Relaxed surfaces of Rb2SnAs2Se6 (P-3)

Miller indices refer to the conventional cell with roughly a = 7.2 Å, c = 7.9 Å. A slab's termination, or an adsorbate's site, needn't be the most stable one. Unless it was free, the lattice is the bulk crystal's, which may come from another functional.

A (10-10) slab (4 As, 4 Rb, 12 Se and 2 Sn atoms), relaxed in r2SCAN+rVV10 with the first 12 atoms held:
22
Lattice="7.1026 0 0 0 7.6204 0 0 0 30.2402" pbc="T T F"
Sn 3.551 0 12.045
Se 5.495 5.881 12.792
Se 1.933 5.881 13.354
Se 3.876 1.739 14.101
Rb 0 2.978 14.095
As 0 7.086 14.095
As 3.551 0.534 16.145
Rb 3.551 4.642 16.145
Se 6.778 5.881 16.139
Se 1.619 1.739 16.886
Se 5.159 1.739 17.449
Sn 0 0 18.196
Se 7.065 1.278 7.81
Rb 6.649 4.047 9.723
As 0.072 0.084 9.764
Se 4.825 0.773 9.902
Se 1.257 1.483 11.346
Se 2.295 6.138 18.895
Se 5.828 6.847 20.339
Rb 4.005 3.573 20.517
As 3.479 7.537 20.476
Se 3.589 6.342 22.43

A (10-10) slab (4 As, 4 Rb, 12 Se and 2 Sn atoms), relaxed in r2SCAN+rVV10 with the first 7 atoms held:
22
Lattice="7.1026 0 0 0 7.6204 0 0 0 27.6398" pbc="T T F"
As 3.551 0.534 12.798
Rb 3.551 4.642 12.798
Se 6.778 5.881 12.792
Se 1.619 1.739 13.539
Se 5.159 1.739 14.101
Sn 0 0 14.848
Se 1.943 5.881 15.595
Se 2.887 1.084 6.979
Rb 0.459 2.782 8.91
Sn 3.508 7.563 8.991
Se 5.557 5.964 9.294
Se 1.868 5.858 10.095
Se 3.909 1.782 10.747
As 7.049 7.149 10.799
Se 5.437 6.176 16.603
Se 0.241 1.757 16.899
Rb 3.553 2.766 16.875
As 3.166 6.864 17.454
As 6.614 0.132 18.496
Se 3.067 5.268 19.102
Rb 6.727 4.292 19.332
Se 5.008 1.185 19.673

A (10-10) slab (6 As, 6 Rb, 18 Se and 3 Sn atoms), relaxed in r2SCAN+rVV10 with the first 11 atoms held:
33
Lattice="7.1026 0 0 0 7.6204 0 0 0 36.3912" pbc="T T F"
As 3.551 0.534 16.145
Rb 3.551 4.642 16.145
Se 6.778 5.881 16.139
Se 1.619 1.739 16.886
Se 5.159 1.739 17.449
Sn 0 0 18.196
Se 1.943 5.881 18.943
Se 5.484 5.881 19.505
Rb 3.551 2.978 20.246
As 3.551 7.086 20.246
Se 0.325 1.739 20.252
Se 6.933 1.181 7.915
Rb 6.344 3.999 9.785
As 6.971 0.045 9.884
Se 4.618 0.75 10.074
Se 1.089 1.514 11.424
Sn 3.281 0.071 12.196
Se 5.258 5.722 12.917
Se 1.816 5.794 13.257
As 6.951 6.996 13.995
Se 3.81 1.792 14.096
Rb 7.053 2.955 14.234
Rb 0.049 4.665 22.157
Se 3.293 5.828 22.295
As 0.152 0.624 22.396
Se 5.287 1.827 23.135
Se 1.845 1.898 23.474
Sn 3.821 7.549 24.195
Se 6.013 6.107 24.967
Se 2.484 6.87 26.318
As 0.132 7.575 26.507
Rb 0.758 3.621 26.606
Se 0.169 6.439 28.476
